Relaxed structures from a DFT study of the surface groups on fluorinated rutile SnO2(110), with 4.7 terminal F and 4.7 bridging F per nm²

They can include metastable forms, forms that only their symmetry keeps from distorting, and reference structures, such as a clean host or a free molecule. Many lattices were held, and may come from another functional. Learned potentials proposed many of the starting structures, and made any amorphous part.

A slab (24 F, 84 O and 48 Sn atoms), relaxed in r2SCAN+rVV10 with the first 78 atoms held:
156
Lattice="11.7086 0 0 4.0184 10.9974 0 0 0 24" pbc="T T F"
F 2.622 1.834 4.751
F 5.241 3.667 4.751
F 7.865 5.499 4.751
F 10.487 7.33 4.751
F 13.108 9.16 4.75
F 4.019 10.996 4.75
F 7.162 0.92 5.52
F 9.783 2.751 5.52
F 12.404 4.586 5.519
F 3.317 6.419 5.52
F 5.939 8.251 5.52
F 8.559 10.085 5.519
Sn 11.705 0.003 6.646
Sn 2.618 1.837 6.647
Sn 5.239 3.67 6.648
Sn 7.86 5.502 6.648
Sn 10.481 7.336 6.647
Sn 13.102 9.168 6.647
Sn 5.851 0.004 6.85
O 9.626 0.186 6.753
O 4.697 1.655 6.761
O 12.247 2.019 6.754
O 7.318 3.487 6.76
Sn 11.093 3.67 6.848
O 3.159 3.853 6.756
O 9.939 5.321 6.761
Sn 13.714 5.503 6.85
O 5.781 5.686 6.756
O 12.56 7.154 6.762
Sn 4.627 7.336 6.85
O 8.402 7.519 6.755
O 3.473 8.987 6.76
Sn 7.248 9.169 6.849
O 11.023 9.352 6.755
O 6.094 10.82 6.761
Sn 8.472 1.837 6.851
O 7.161 0.921 8.103
O 9.782 2.755 8.102
O 12.402 4.587 8.102
O 3.316 6.42 8.102
O 5.937 8.254 8.102
O 8.558 10.087 8.102
O 11.704 0.006 8.732
O 2.617 1.838 8.733
O 5.239 3.671 8.733
O 7.86 5.503 8.733
O 10.481 7.336 8.733
O 13.102 9.17 8.733
Sn 1.308 0.92 10.027
Sn 3.929 2.753 10.027
Sn 6.55 4.586 10.028
Sn 9.171 6.419 10.028
Sn 11.792 8.252 10.027
Sn 14.413 10.085 10.027
O 9.217 0.771 10.113
O 5.106 1.071 10.114
O 11.839 2.604 10.114
O 7.727 2.903 10.113
O 2.751 4.437 10.114
O 10.348 4.736 10.114
O 5.373 6.27 10.112
O 12.969 6.569 10.112
O 7.994 8.103 10.113
O 3.882 8.402 10.113
O 10.615 9.936 10.112
O 6.503 10.235 10.112
Sn 7.162 0.921 10.166
Sn 9.783 2.753 10.165
Sn 12.404 4.586 10.164
Sn 3.317 6.42 10.165
Sn 5.938 8.252 10.165
Sn 8.559 10.085 10.165
O 11.706 0.004 11.344
O 2.618 1.837 11.345
O 5.239 3.67 11.345
O 7.86 5.504 11.345
O 10.482 7.336 11.345
O 13.102 9.169 11.344
O 7.163 0.921 12.209
O 9.784 2.753 12.208
O 12.405 4.587 12.209
O 3.318 6.42 12.209
O 5.939 8.252 12.208
O 8.56 10.085 12.209
Sn 11.707 0.004 13.386
O 9.651 0.153 13.44
O 4.676 1.687 13.441
Sn 2.62 1.837 13.388
O 12.272 1.987 13.44
O 7.297 3.52 13.441
Sn 5.24 3.669 13.388
O 3.185 3.819 13.441
O 9.918 5.353 13.441
Sn 7.862 5.503 13.387
O 5.805 5.652 13.441
O 12.539 7.186 13.44
Sn 10.484 7.336 13.388
O 8.427 7.485 13.441
O 3.451 9.019 13.44
Sn 13.104 9.168 13.388
O 11.048 9.318 13.44
O 6.073 10.852 13.44
Sn 5.853 0.004 13.533
Sn 8.474 1.836 13.531
Sn 11.095 3.67 13.53
Sn 13.717 5.502 13.532
Sn 4.628 7.335 13.531
Sn 7.251 9.169 13.53
O 7.164 0.92 14.831
O 9.784 2.754 14.829
O 12.406 4.586 14.83
O 3.318 6.42 14.831
O 5.939 8.254 14.829
O 8.561 10.085 14.831
O 11.707 0.006 15.455
O 2.62 1.839 15.457
O 5.239 3.67 15.457
O 7.862 5.504 15.455
O 10.484 7.338 15.457
O 13.103 9.17 15.456
Sn 1.309 0.923 16.711
Sn 3.931 2.753 16.717
Sn 6.55 4.588 16.712
Sn 9.172 6.422 16.712
Sn 11.794 8.252 16.716
Sn 14.414 10.087 16.711
O 9.242 0.741 16.81
O 5.085 1.103 16.809
O 11.863 2.573 16.809
O 7.705 2.938 16.808
O 2.777 4.405 16.81
O 10.328 4.772 16.808
O 5.397 6.24 16.809
O 12.949 6.602 16.809
O 8.018 8.072 16.809
O 3.859 8.436 16.808
O 10.641 9.904 16.81
O 6.483 10.27 16.808
Sn 7.164 0.922 16.923
Sn 9.783 2.758 16.921
Sn 12.407 4.587 16.922
Sn 3.319 6.42 16.923
Sn 5.938 8.257 16.921
Sn 8.562 10.086 16.922
F 11.708 0.005 18.05
F 2.619 1.838 18.053
F 5.241 3.672 18.053
F 7.863 5.504 18.051
F 10.483 7.337 18.053
F 13.105 9.17 18.053
F 7.165 0.925 18.827
F 9.786 2.76 18.826
F 12.41 4.591 18.826
F 3.32 6.424 18.827
F 5.941 8.258 18.825
F 8.565 10.09 18.827

A slab (24 F, 84 O and 48 Sn atoms), relaxed in rev-vdW-DF2 with the first 78 atoms held:
156
Lattice="11.7086 0 0 4.0184 10.9974 0 0 0 24" pbc="T T F"
F 2.622 1.834 4.751
F 5.241 3.667 4.751
F 7.865 5.499 4.751
F 10.487 7.33 4.751
F 13.108 9.16 4.75
F 4.019 10.996 4.75
F 7.162 0.92 5.52
F 9.783 2.751 5.52
F 12.404 4.586 5.519
F 3.317 6.419 5.52
F 5.939 8.251 5.52
F 8.559 10.085 5.519
Sn 11.705 0.003 6.646
Sn 2.618 1.837 6.647
Sn 5.239 3.67 6.648
Sn 7.86 5.502 6.648
Sn 10.481 7.336 6.647
Sn 13.102 9.168 6.647
Sn 5.851 0.004 6.85
O 9.626 0.186 6.753
O 4.697 1.655 6.761
O 12.247 2.019 6.754
O 7.318 3.487 6.76
Sn 11.093 3.67 6.848
O 3.159 3.853 6.756
O 9.939 5.321 6.761
Sn 13.714 5.503 6.85
O 5.781 5.686 6.756
O 12.56 7.154 6.762
Sn 4.627 7.336 6.85
O 8.402 7.519 6.755
O 3.473 8.987 6.76
Sn 7.248 9.169 6.849
O 11.023 9.352 6.755
O 6.094 10.82 6.761
Sn 8.472 1.837 6.851
O 7.161 0.921 8.103
O 9.782 2.755 8.102
O 12.402 4.587 8.102
O 3.316 6.42 8.102
O 5.937 8.254 8.102
O 8.558 10.087 8.102
O 11.704 0.006 8.732
O 2.617 1.838 8.733
O 5.239 3.671 8.733
O 7.86 5.503 8.733
O 10.481 7.336 8.733
O 13.102 9.17 8.733
Sn 1.308 0.92 10.027
Sn 3.929 2.753 10.027
Sn 6.55 4.586 10.028
Sn 9.171 6.419 10.028
Sn 11.792 8.252 10.027
Sn 14.413 10.085 10.027
O 9.217 0.771 10.113
O 5.106 1.071 10.114
O 11.839 2.604 10.114
O 7.727 2.903 10.113
O 2.751 4.437 10.114
O 10.348 4.736 10.114
O 5.373 6.27 10.112
O 12.969 6.569 10.112
O 7.994 8.103 10.113
O 3.882 8.402 10.113
O 10.615 9.936 10.112
O 6.503 10.235 10.112
Sn 7.162 0.921 10.166
Sn 9.783 2.753 10.165
Sn 12.404 4.586 10.164
Sn 3.317 6.42 10.165
Sn 5.938 8.252 10.165
Sn 8.559 10.085 10.165
O 11.706 0.004 11.344
O 2.618 1.837 11.345
O 5.239 3.67 11.345
O 7.86 5.504 11.345
O 10.482 7.336 11.345
O 13.102 9.169 11.344
O 7.162 0.919 12.232
O 9.783 2.752 12.233
O 12.404 4.586 12.231
O 3.317 6.418 12.232
O 5.938 8.251 12.232
O 8.559 10.084 12.232
Sn 11.706 0.003 13.411
Sn 2.618 1.836 13.411
Sn 5.24 3.669 13.411
Sn 7.861 5.501 13.412
Sn 10.482 7.335 13.411
Sn 13.103 9.168 13.411
O 9.651 0.151 13.469
O 4.674 1.688 13.468
O 12.272 1.984 13.47
O 7.295 3.52 13.469
O 3.185 3.817 13.47
O 9.916 5.353 13.469
O 5.806 5.65 13.47
O 12.537 7.186 13.468
O 8.427 7.482 13.47
O 3.45 9.019 13.468
O 11.048 9.316 13.47
O 6.071 10.852 13.468
Sn 5.851 0.003 13.571
Sn 8.472 1.835 13.573
Sn 11.094 3.669 13.572
Sn 13.715 5.502 13.571
Sn 4.627 7.334 13.573
Sn 7.249 9.167 13.573
O 7.161 0.92 14.888
O 9.783 2.753 14.888
O 12.404 4.586 14.887
O 3.316 6.418 14.888
O 5.938 8.251 14.888
O 8.559 10.084 14.887
O 11.706 0.001 15.507
O 2.619 1.833 15.506
O 5.242 3.667 15.506
O 7.861 5.5 15.508
O 10.482 7.333 15.506
O 13.105 9.166 15.506
Sn 1.308 0.918 16.779
Sn 3.93 2.751 16.775
Sn 6.55 4.584 16.78
Sn 9.172 6.417 16.779
Sn 11.793 8.25 16.776
Sn 14.414 10.083 16.779
O 9.24 0.738 16.881
O 5.085 1.098 16.881
O 11.86 2.571 16.88
O 7.706 2.931 16.882
O 2.773 4.403 16.878
O 10.327 4.764 16.882
O 5.395 6.237 16.881
O 12.948 6.597 16.881
O 8.015 8.069 16.88
O 3.861 8.43 16.882
O 10.637 9.902 16.879
O 6.482 10.263 16.882
Sn 7.163 0.918 17.012
Sn 9.783 2.751 17.012
Sn 12.404 4.583 17.01
Sn 3.317 6.416 17.011
Sn 5.938 8.25 17.012
Sn 8.559 10.082 17.01
F 11.706 0.002 18.148
F 2.619 1.835 18.147
F 5.239 3.667 18.147
F 7.861 5.5 18.149
F 10.483 7.334 18.147
F 13.102 9.166 18.147
F 7.162 0.918 18.934
F 9.784 2.751 18.934
F 12.405 4.585 18.932
F 3.317 6.417 18.934
F 5.939 8.249 18.934
F 8.559 10.083 18.932

A slab (24 F, 84 O and 48 Sn atoms), relaxed in PBEsol with the first 78 atoms held:
156
Lattice="11.7086 0 0 4.0184 10.9974 0 0 0 24" pbc="T T F"
F 2.622 1.834 4.751
F 5.241 3.667 4.751
F 7.865 5.499 4.751
F 10.487 7.33 4.751
F 13.108 9.16 4.75
F 4.019 10.996 4.75
F 7.162 0.92 5.52
F 9.783 2.751 5.52
F 12.404 4.586 5.519
F 3.317 6.419 5.52
F 5.939 8.251 5.52
F 8.559 10.085 5.519
Sn 11.705 0.003 6.646
Sn 2.618 1.837 6.647
Sn 5.239 3.67 6.648
Sn 7.86 5.502 6.648
Sn 10.481 7.336 6.647
Sn 13.102 9.168 6.647
Sn 5.851 0.004 6.85
O 9.626 0.186 6.753
O 4.697 1.655 6.761
O 12.247 2.019 6.754
O 7.318 3.487 6.76
Sn 11.093 3.67 6.848
O 3.159 3.853 6.756
O 9.939 5.321 6.761
Sn 13.714 5.503 6.85
O 5.781 5.686 6.756
O 12.56 7.154 6.762
Sn 4.627 7.336 6.85
O 8.402 7.519 6.755
O 3.473 8.987 6.76
Sn 7.248 9.169 6.849
O 11.023 9.352 6.755
O 6.094 10.82 6.761
Sn 8.472 1.837 6.851
O 7.161 0.921 8.103
O 9.782 2.755 8.102
O 12.402 4.587 8.102
O 3.316 6.42 8.102
O 5.937 8.254 8.102
O 8.558 10.087 8.102
O 11.704 0.006 8.732
O 2.617 1.838 8.733
O 5.239 3.671 8.733
O 7.86 5.503 8.733
O 10.481 7.336 8.733
O 13.102 9.17 8.733
Sn 1.308 0.92 10.027
Sn 3.929 2.753 10.027
Sn 6.55 4.586 10.028
Sn 9.171 6.419 10.028
Sn 11.792 8.252 10.027
Sn 14.413 10.085 10.027
O 9.217 0.771 10.113
O 5.106 1.071 10.114
O 11.839 2.604 10.114
O 7.727 2.903 10.113
O 2.751 4.437 10.114
O 10.348 4.736 10.114
O 5.373 6.27 10.112
O 12.969 6.569 10.112
O 7.994 8.103 10.113
O 3.882 8.402 10.113
O 10.615 9.936 10.112
O 6.503 10.235 10.112
Sn 7.162 0.921 10.166
Sn 9.783 2.753 10.165
Sn 12.404 4.586 10.164
Sn 3.317 6.42 10.165
Sn 5.938 8.252 10.165
Sn 8.559 10.085 10.165
O 11.706 0.004 11.344
O 2.618 1.837 11.345
O 5.239 3.67 11.345
O 7.86 5.504 11.345
O 10.482 7.336 11.345
O 13.102 9.169 11.344
O 7.162 0.92 12.222
O 9.783 2.753 12.221
O 12.404 4.586 12.221
O 3.317 6.419 12.221
O 5.938 8.252 12.221
O 8.559 10.084 12.221
Sn 11.707 0.002 13.397
Sn 2.619 1.837 13.399
Sn 5.239 3.669 13.399
Sn 7.862 5.501 13.398
Sn 10.482 7.336 13.399
Sn 13.103 9.168 13.399
Sn 5.851 0.004 13.549
O 9.652 0.15 13.454
O 4.673 1.689 13.454
O 12.273 1.983 13.455
O 7.294 3.521 13.454
Sn 11.095 3.668 13.549
O 3.185 3.817 13.454
O 9.916 5.355 13.454
Sn 13.715 5.502 13.549
O 5.807 5.649 13.455
O 12.536 7.188 13.454
Sn 4.628 7.334 13.55
O 8.428 7.481 13.455
O 3.449 9.019 13.454
Sn 7.25 9.167 13.55
O 11.048 9.316 13.454
O 6.071 10.853 13.454
Sn 8.473 1.835 13.55
O 7.162 0.919 14.854
O 9.784 2.752 14.853
O 12.405 4.585 14.854
O 3.317 6.417 14.854
O 5.939 8.251 14.853
O 8.56 10.084 14.854
O 11.706 0.003 15.476
O 2.62 1.837 15.479
O 5.238 3.668 15.479
O 7.862 5.501 15.477
O 10.483 7.336 15.479
O 13.101 9.167 15.479
Sn 1.309 0.919 16.735
Sn 3.93 2.752 16.741
Sn 6.55 4.585 16.736
Sn 9.172 6.418 16.735
Sn 11.794 8.25 16.741
Sn 14.414 10.084 16.735
O 9.24 0.739 16.841
O 5.085 1.099 16.843
O 11.861 2.572 16.841
O 7.706 2.932 16.84
O 2.774 4.404 16.845
O 10.327 4.766 16.84
O 5.395 6.237 16.841
O 12.949 6.598 16.843
O 8.016 8.07 16.842
O 3.861 8.431 16.84
O 10.637 9.903 16.845
O 6.482 10.264 16.84
Sn 7.163 0.919 16.962
Sn 9.784 2.753 16.96
Sn 12.405 4.585 16.962
Sn 3.318 6.418 16.962
Sn 5.938 8.251 16.96
Sn 8.56 10.084 16.962
F 11.707 0.003 18.088
F 2.618 1.835 18.091
F 5.241 3.669 18.091
F 7.861 5.501 18.088
F 10.481 7.333 18.091
F 13.105 9.168 18.091
F 7.163 0.922 18.872
F 9.783 2.753 18.87
F 12.401 4.586 18.872
F 3.318 6.422 18.872
F 5.938 8.252 18.87
F 8.557 10.085 18.872
